Relaxed structures: amorphous Ge16Sb9S75

A learned potential made each cell by melting and quenching, and DFT then relaxed it at 0 K.

A cell of the glass, with its volume free (Ge16S73Sb8), relaxed in r2SCAN+rVV10:
97
Lattice="13.931 0 0 0 13.931 0 0 0 13.931" pbc="T T T"
S 6.679 8.795 0.159
S 12.522 12.554 0.235
S 10.633 6.588 0.517
Ge 4.283 4.01 0.56
S 1.028 4.474 0.733
S 11.791 3.162 0.769
Sb 0.215 0.36 0.922
S 4.125 6.191 0.948
S 3.085 9.595 0.865
S 1.386 10.717 1.093
S 13.695 9.538 1.64
S 9.787 10.015 1.611
S 3.303 0.397 1.734
S 8.947 6.399 1.696
Ge 8.161 8.5 1.787
S 6.68 12.077 1.793
S 5.166 1.225 1.968
S 10.055 13.431 2.105
S 12.649 1.926 2.172
Sb 8.479 1.365 2.333
S 4.916 3.176 2.54
Ge 8.759 11.735 2.63
S 0.474 13.374 3.287
S 1.42 5.98 3.46
S 13.47 5.345 3.746
S 7.04 8.688 3.723
S 13.438 9.439 3.679
Ge 2.288 0.638 3.765
S 9.792 2.673 4.014
S 7.36 0.283 4.344
S 2.026 2.809 4.309
S 11.829 10.549 4.355
Sb 3.615 11.387 4.414
S 3.681 7.829 4.605
S 8.678 9.26 4.837
S 8.549 11.3 4.84
S 1.713 7.478 4.964
Sb 13.656 3.211 5.088
S 3.688 13.73 5.242
Ge 8.937 1.28 5.517
S 12.039 13.739 5.516
S 5.437 10.695 5.95
S 12.562 11.806 5.853
S 2.002 10.673 6.13
S 6.748 6.866 6.262
S 6.092 2.561 6.472
Ge 4.539 7.157 6.582
S 10.349 0.019 6.719
S 0.473 4.504 7.132
S 3.697 5.142 7.099
S 10.793 5.472 7.122
S 7.944 2.154 7.332
S 1.129 1.119 7.525
Ge 3.784 10.446 7.455
Ge 5.607 4.276 7.82
S 7.113 5.881 8.02
Sb 6.192 12.884 8.071
Ge 12.476 4.433 8.171
S 12.495 8.666 8.228
S 3.908 8.393 8.35
S 2.887 1.502 8.467
S 12.041 2.277 8.598
Ge 11.179 6.987 8.743
S 0.265 13.579 8.668
S 4.008 12.066 8.937
S 7.435 10.983 9.081
S 1.095 10.47 9.261
S 9.323 7.769 9.639
S 5.617 3.328 9.83
Sb 0.399 8.203 9.841
S 10.468 2.574 9.944
S 12.356 5.588 10.106
S 6.568 0.14 10.253
S 2.217 2.135 10.32
S 9.726 0.837 10.384
S 12.051 12.209 10.585
Ge 0.771 0.456 10.731
Ge 7.009 12.036 10.994
Ge 0.026 11.173 11.098
S 3.302 5.661 11.237
Sb 8.94 5.893 11.191
Ge 5.394 4.89 11.405
S 6.637 6.709 11.49
S 13.239 1.641 11.968
S 13.486 9.182 11.988
S 1.508 12.656 11.96
S 5.283 11.479 12.329
Sb 11.47 13.901 12.364
S 8.632 11.648 12.51
S 10.11 7.483 12.701
S 3.201 8.928 12.846
S 5.865 3.43 13.052
Ge 2.842 6.744 13.15
S 0.694 6.141 13.474
S 2.299 3.2 13.718
Ge 6.884 10.989 13.779
S 10.272 2.118 13.897

A cell of the glass, with its volume free (Ge16S76Sb10), relaxed in r2SCAN+rVV10:
102
Lattice="14.0337 0 0 0 14.0337 0 0 0 14.0337" pbc="T T T"
S 4.954 3.822 0.129
S 4.247 8.87 0.233
S 0.668 0.432 0.452
S 4.001 5.468 0.742
S 4.156 0.186 0.77
Ge 5.029 12.155 0.812
S 8.846 7.063 0.868
S 8.571 0.885 1.015
S 10.618 8.093 1.058
Sb 7.992 11.14 1.523
Sb 12.537 13.862 1.528
S 13.013 11.46 1.796
Ge 2.271 0.174 1.971
S 9.247 13.306 2.027
S 9.094 4.037 2.636
S 0.246 8.453 2.618
S 5.822 11.433 2.746
S 1.455 5.114 2.778
Sb 0.209 3.005 2.903
S 6.131 1.947 3.112
S 11.874 5.753 3.141
S 2.286 12.327 3.204
S 2.394 1.973 3.287
S 10.324 2.708 3.603
S 6.138 5.666 3.572
Ge 13.929 6.464 3.589
Ge 0.097 12.099 3.619
S 3.64 7.598 3.812
S 13.173 0.059 3.932
Ge 7.219 3.736 3.892
S 10.115 11.061 4.075
S 9.129 7.528 4.406
S 7.458 8.596 4.744
Ge 0.864 8.971 4.709
Ge 11.601 4.194 4.773
S 3.098 9.248 4.874
Ge 6.502 1.183 5.186
Ge 4.683 6.142 5.227
S 13.585 3.367 5.291
S 13.906 10.842 5.43
S 7.477 13.283 5.373
Sb 9.976 13.562 5.364
S 0.283 7.074 5.714
S 8.896 5.886 5.759
S 7.574 3.004 5.966
S 3.812 4.22 6.008
Ge 9.788 10.434 6.129
S 4.527 1.037 6.22
S 10.682 5.321 6.515
S 7.651 9.733 6.462
S 11.046 8.657 6.686
Sb 4.013 12.726 6.65
S 10.509 1.662 6.911
S 5.393 7.244 7.071
S 12.343 0.817 7.42
S 10.153 12.18 7.418
S 2.407 13.99 8.035
S 6.072 12.349 8.138
S 0.783 12.731 8.071
Ge 4.008 4.621 8.218
S 3.762 6.853 8.279
S 0.346 9.625 8.711
S 12.763 3.743 8.83
S 11.202 8.788 8.76
S 3.413 10.219 8.988
S 13.054 8.071 9.092
S 5.938 4.124 9.242
S 2.298 3.621 9.332
Sb 11.862 1.562 9.668
Sb 5.8 0.479 9.771
Ge 5.148 11.251 9.881
S 12.252 5.176 10.14
S 8.241 13.985 10.063
S 12.033 12.172 10.205
Ge 0.074 13.006 10.174
S 6.816 9.852 10.45
Sb 1.723 9.704 10.739
S 0.032 1.087 10.784
S 3.182 2.49 10.792
S 8.936 3.526 10.838
S 5.802 8.291 11.298
S 4.661 12.902 11.258
Ge 8.345 1.483 11.638
Sb 4.994 3.979 11.576
S 13.764 4.952 11.618
S 10.044 7.398 11.602
S 3.562 6.106 11.73
S 1.263 11.948 11.734
S 6.17 1.664 12.206
S 7.962 4.54 12.345
Sb 12.204 11.811 12.623
S 12.957 9.458 12.713
S 9.861 10.933 12.698
Ge 10.814 8.947 13.008
Ge 9.606 5.868 13.157
S 12.902 5.78 13.253
S 6.043 8.497 13.343
S 9.763 1.161 13.353
S 2.483 5.613 13.376
S 6.871 12.187 13.617
S 11.327 4.557 13.77
S 3.541 10.74 13.853

A cell of the glass, with its volume free (Ge16S74Sb8), relaxed in r2SCAN+rVV10:
98
Lattice="13.9692 0 0 0 13.9692 0 0 0 13.9692" pbc="T T T"
Ge 1.357 4.574 0.095
S 9.901 13.269 0.498
S 2.321 12.88 0.971
Sb 13.073 7.345 1.06
S 2.884 5.657 1.324
S 0.281 3.073 1.357
S 12.973 0.077 1.487
S 5.32 8.764 1.544
Ge 1.664 10.78 1.519
S 10.992 0.589 1.648
S 13.395 10.782 1.819
S 11.897 5.544 2.236
S 6.732 7.521 2.372
S 1.777 2.505 2.642
S 1.555 6.173 2.806
S 13.305 12.559 2.861
S 5.548 12.015 3.038
S 10.143 8.477 3.202
S 2.385 9.95 3.437
Ge 4.632 9.983 3.352
Sb 5.047 6.586 3.941
S 8.579 13.868 3.915
Ge 11.356 6.783 3.969
Ge 1.574 4.234 4.058
S 5.341 1.552 4.311
Sb 7.737 2.132 4.487
S 13.234 7.86 4.693
Sb 10.844 10.188 4.827
S 8.408 10.522 4.848
Ge 5.068 13.355 4.776
S 5.102 8.806 5.168
S 2.886 13.178 5.215
S 12.845 0.52 5.344
S 13.681 4.386 5.251
S 10.179 5.5 5.344
S 6.536 5.369 5.425
S 11.343 1.864 5.557
S 3.049 4.365 5.642
Ge 8.225 12.556 5.652
Sb 8.307 7.081 5.795
S 6.225 12.784 6.587
S 0.245 1.065 6.833
Ge 1.028 5.164 6.934
Ge 12.722 7.974 6.865
S 10.646 8.828 6.898
S 8.079 2.133 6.961
Ge 10.006 1.032 7.165
S 9.803 12.77 7.226
S 2.372 7.003 7.395
Ge 2.78 13.06 7.433
S 0.038 9.707 7.547
S 0.575 13.299 7.881
S 12.955 6.101 7.965
S 8.32 6.432 8.217
S 6.581 9.657 8.241
S 3.272 10.998 8.215
S 3.939 0.773 8.408
S 1.507 3.624 8.487
S 11.397 3.342 9.025
S 10.986 1.326 9.165
S 13.033 10.148 9.266
S 2.229 6.855 9.414
Ge 7.807 8.2 9.409
Ge 5.12 10.869 9.473
S 9.884 9.086 10.025
S 6.087 12.824 9.972
Sb 13.704 3.809 10.146
S 4.362 13.935 10.235
S 5.05 3.862 10.366
S 1.6 8.556 10.4
S 0.378 1.488 10.544
S 8.293 3.394 10.642
S 13.552 8.609 10.597
S 10.689 6.144 10.974
S 1.403 11.837 11.037
S 9.592 10.802 11.056
S 6.951 7.26 11.263
S 4.585 9.795 11.372
S 7.805 10.883 11.73
S 12.509 13.163 11.686
Sb 10.369 3.849 11.854
Sb 3.983 5.467 11.876
Ge 6.562 3.572 12.005
S 13.328 0.997 12.271
S 13.73 11.706 12.35
S 2.47 3.591 12.44
Ge 2.993 11.007 12.385
S 7.366 0.276 12.653
S 9.407 0.291 12.696
S 7.984 8.109 12.787
Ge 9.911 6.837 12.926
S 13.759 5.893 13.163
S 5.865 5.12 13.46
S 6.557 1.921 13.551
S 2.094 9.453 13.741
S 11.186 8.409 13.789
S 3.981 12.429 13.809
S 9.38 4.939 13.912

A cell of the glass, with its volume free (Ge16S76Sb10), relaxed in r2SCAN+rVV10:
102
Lattice="14.1103 0 0 0 14.1103 0 0 0 14.1103" pbc="T T T"
S 8.775 9.463 0.146
S 6.076 12.193 0.074
S 13.633 1.101 0.185
S 0.644 7.099 0.432
S 1.428 10.255 0.427
S 13.053 4.312 0.708
Ge 4.906 13.942 0.856
S 4.796 6.69 1.024
S 9.552 12.974 1.195
S 0.667 8.755 1.634
Sb 3.148 5.03 1.748
S 2.891 13.448 1.702
S 11.41 7.488 1.828
Sb 10.261 10.65 1.779
Ge 7.445 12.732 1.774
Sb 9.222 6.352 2.16
S 6.414 0.515 2.355
S 9.944 3.986 2.391
S 4.65 3.317 2.717
Ge 12.116 4.077 2.783
S 3.937 10.003 3.001
S 11.411 0.784 3.124
S 7.345 11.079 3.297
Ge 3.309 12.093 3.432
S 12.865 2.11 3.6
S 2.945 6.219 3.94
Ge 11.588 7.265 4.048
S 12.907 5.492 4.352
S 4.903 6.413 4.53
S 9.441 7.053 4.528
S 1.409 11.717 4.528
Ge 5.481 4.226 4.561
S 7.702 4.143 4.761
Sb 2.325 9.432 4.78
S 4.727 13.133 4.795
S 8.165 0.344 4.886
Ge 8.116 12.252 5.084
S 12.537 8.956 5.152
S 10.281 11.816 5.154
Sb 10.604 0.225 5.508
S 1.339 3.405 5.7
S 13.114 13.801 5.712
S 10.588 2.717 6.167
S 4.806 3.045 6.381
S 4.068 9.613 6.518
Ge 4.853 11.702 6.504
S 7.718 5.129 6.573
S 1.806 1.73 6.732
Sb 2.607 5.183 6.969
S 7.044 11.585 6.966
Ge 11.453 9.132 7.111
S 9.247 9.063 7.169
S 0.62 6.611 7.396
S 13.693 13.762 7.609
Ge 6.481 3.68 7.755
S 12.217 11.101 7.82
S 10.16 13.876 7.944
Ge 9.762 1.933 8.04
S 0.304 1.517 8.128
S 3.686 12.665 8.146
S 7.525 1.813 8.336
S 12.059 7.812 8.813
S 2.408 3.921 9.103
Ge 1.359 7.462 9.313
S 3.618 7.327 9.431
S 1.237 9.678 9.365
S 6.073 4.843 9.62
Sb 9.106 8.427 9.558
S 6.756 9.326 9.656
Sb 12.948 9.998 9.85
S 10.917 2.517 9.905
Sb 5.328 13.096 9.876
S 4.7 1.38 10.035
S 10.892 4.545 10.138
Ge 3.904 5.199 10.051
S 12.248 13.538 10.531
S 10.079 10.417 10.836
S 0.336 6.36 10.999
S 13.655 12.256 11.035
S 9.167 5.098 11.059
S 8.133 1.155 11.67
S 6.809 9.127 11.703
S 3.663 12.673 11.695
S 9.143 13.535 11.676
Ge 3.559 0.773 11.82
S 1.563 1.786 11.78
S 6.581 7.161 12.217
S 11.115 13.903 12.239
S 3.661 4.934 12.258
S 3.31 8.774 12.282
S 11.402 7.46 12.484
Sb 13.772 8.19 12.466
Ge 4.443 6.911 12.943
Ge 10.517 9.493 12.865
S 9.395 4.81 13.117
S 4.635 1.576 13.619
S 7.758 3.655 13.593
S 8.341 1.728 13.694
S 1.298 1.891 13.852
S 12.253 2.67 13.942
S 3.356 9.875 14.04
S 11.957 10.738 13.999

A cell of the glass, with its volume free (Ge16S74Sb8), relaxed in r2SCAN+rVV10:
98
Lattice="13.9683 0 0 0 13.9683 0 0 0 13.9683" pbc="T T T"
S 9.968 4.516 0.041
S 13.721 12.943 0.038
S 3.331 12.118 0.333
S 13.448 4.826 0.408
S 10.448 6.434 0.434
S 10.007 12.967 0.427
S 3.041 6.145 0.832
Sb 2.532 2.937 0.927
S 5.233 8.777 1.234
S 9.079 0.607 1.287
Ge 1.368 12.212 1.391
S 7.231 5.68 1.512
Ge 12.016 12.981 1.474
S 4.458 1.509 1.564
Ge 12.916 9.723 1.784
S 1.174 10.009 1.772
Ge 9.024 6.894 2.153
S 8.731 9.109 2.331
Sb 0.174 6.204 2.355
Ge 5.723 6.968 2.502
S 12.172 0.877 2.723
S 0.273 1.101 2.734
S 3.849 5.735 2.667
S 12.366 7.872 2.847
S 12.009 11.34 3.001
S 8.068 13.881 2.958
S 1.21 13.377 3.353
S 12.971 4.346 3.561
Sb 9.59 3.796 3.712
S 5.885 10.866 4.014
S 9.763 6.216 4.122
Ge 7.488 9.277 4.2
S 8.987 0.586 4.636
S 7.292 3.553 4.603
S 6.259 7.452 4.59
S 2.219 8.456 4.918
S 2.241 3.95 5.056
S 6.47 12.369 5.273
S 10.135 12.906 5.321
Ge 0.109 4.342 5.486
S 11.931 13.703 5.813
S 1.607 10.214 5.854
S 10.393 3.394 6.019
S 8.744 9.625 5.989
S 13.536 10.199 5.961
S 3.235 7.308 6.261
S 13.649 6.351 6.409
Ge 8.264 3.609 6.599
S 13.518 2.659 6.838
S 4.873 4.26 6.956
Sb 2.793 3.011 7.276
Sb 7.41 11.251 7.269
S 5.359 9.833 7.408
S 7.854 5.628 7.584
Ge 1.562 6.582 7.602
S 12.86 9.255 7.661
S 11.907 13.927 7.89
S 7.461 1.994 7.95
S 13.531 12.904 8.54
S 5.328 13.489 8.619
Ge 5.939 3.441 8.734
S 1.927 4.762 8.825
Sb 12.913 3.909 8.907
Sb 3.463 11.858 8.944
S 10.549 3.096 9.228
S 1.428 8.211 9.193
Ge 12.701 10.923 9.224
S 7.242 5.115 9.476
Ge 5.503 9.183 9.548
S 10.471 10.938 9.459
S 4.585 7.118 9.758
S 7.724 9.015 9.897
S 0.134 2.202 10.202
S 4.469 2.746 10.268
S 8.937 13.76 10.282
Ge 4.54 0.491 10.468
S 2.5 13.595 10.466
S 2.776 7.52 10.598
S 4.46 10.635 10.841
Ge 10.038 1.715 10.868
S 9.966 12.153 11.042
S 13.87 10.653 11.104
S 12.141 7.178 11.344
S 13.076 2.618 11.932
S 7.945 9.519 11.877
S 8.306 2.658 12.037
S 11.746 1.095 12.212
S 8.773 4.604 12.222
Sb 0.14 5.876 12.243
Ge 13.064 8.936 12.326
S 5.622 0.009 12.366
S 7.438 7.823 12.91
S 2.162 1.412 13.003
S 5.437 7.921 13.34
S 0.864 7.983 13.314
S 3.626 4.683 13.485
Ge 3.894 0.258 13.787
S 11.709 9.845 13.849

A cell of the glass, with its volume free (Ge16S76Sb10), relaxed in r2SCAN+rVV10:
102
Lattice="14.2243 0 0 0 14.2243 0 0 0 14.2243" pbc="T T T"
Ge 5.905 8.452 0.113
S 0.023 5.258 0.162
S 7.344 3.37 0.327
S 4.622 1.293 0.444
S 12.58 6.311 0.463
S 7.52 7.003 0.535
S 3.34 12.14 0.473
Sb 1.99 6.924 0.807
Ge 5.231 11.153 1.13
S 0.551 8.841 1.193
S 12.983 2.91 1.522
S 2.154 3.391 1.457
S 4.776 9.076 1.926
S 9.478 10.8 1.916
Ge 0.835 13.829 1.937
S 13.293 12.624 2.236
S 11.776 4.179 2.289
S 2.859 12.915 2.355
Sb 4.024 2.237 2.646
S 6.088 12.542 2.638
Sb 8.522 12.934 2.62
S 5.061 4.51 2.812
S 8.325 9.443 2.909
Sb 9.396 2.534 3.092
S 2.316 6.716 3.215
Ge 0.664 8.21 3.342
S 0.736 1.095 3.595
S 7.035 1.675 3.564
S 8.652 4.807 3.688
S 12.986 7.234 3.935
Ge 6.716 3.822 4.099
S 1.378 9.967 4.465
S 11.79 11.021 4.474
Sb 13.008 14.105 4.566
S 0.782 4.078 4.898
Ge 8.109 10.285 5.004
S 8.667 12.435 5.026
S 5.903 10.011 5.213
S 9.945 1.713 5.335
Ge 13.638 5.713 5.488
Ge 13.807 10.784 5.455
S 4.543 2.694 5.883
S 11.542 5.027 5.851
S 0.226 12.788 6.102
S 6.132 3.944 6.283
Ge 11.492 2.874 6.49
Sb 2.39 5.062 6.523
Ge 11.127 10.45 6.542
S 9.292 9.172 6.56
S 13.201 1.564 6.708
S 0.576 6.693 7.102
S 5.309 7.095 7.241
Ge 5.364 9.323 7.247
S 13.067 9.532 7.168
S 4.671 1.221 7.319
S 3.56 12 7.298
Sb 2.135 1.446 7.416
S 3.25 9.987 7.547
S 11.008 11.951 8.242
S 8.797 0.167 8.284
S 10.334 3.063 8.482
S 2.099 3.629 8.519
S 9.017 12.379 8.547
S 6.608 10.04 8.951
S 8.134 6.475 9.332
S 11.05 4.76 9.392
Ge 3.388 12.83 9.395
S 1.797 0.14 9.483
S 13.063 4.475 9.59
Sb 5.673 6.625 9.613
S 11.884 8.303 9.92
S 5.413 13.659 9.92
S 1.129 8.779 10.116
S 13.093 1.324 10.289
Ge 9.443 0.781 10.359
S 5.585 8.968 10.37
Sb 9.732 9.329 10.439
S 0.998 10.768 10.508
S 8.257 2.594 11.051
S 2.888 11.411 11.061
S 11.542 0.359 11.151
S 13.39 3.179 11.153
S 8.734 7.166 11.17
S 4.605 2.357 11.471
S 5.105 0.377 11.723
S 8.52 13.402 11.725
S 2.611 2.566 11.896
S 0.689 7.734 11.853
Ge 12.683 8.075 11.975
S 4.521 7.454 12.807
S 11.576 6.316 12.891
S 10.16 9.814 12.856
Sb 6.951 5.29 13.055
S 12.19 9.968 13.054
Ge 8.68 2.232 13.193
S 10.729 3.24 13.411
S 4.52 5.515 13.495
S 8.9 0.02 13.571
S 6.426 10.5 13.572
S 0.918 0.388 14.042
Ge 2.58 1.902 14.064
S 12.042 1.891 14.101
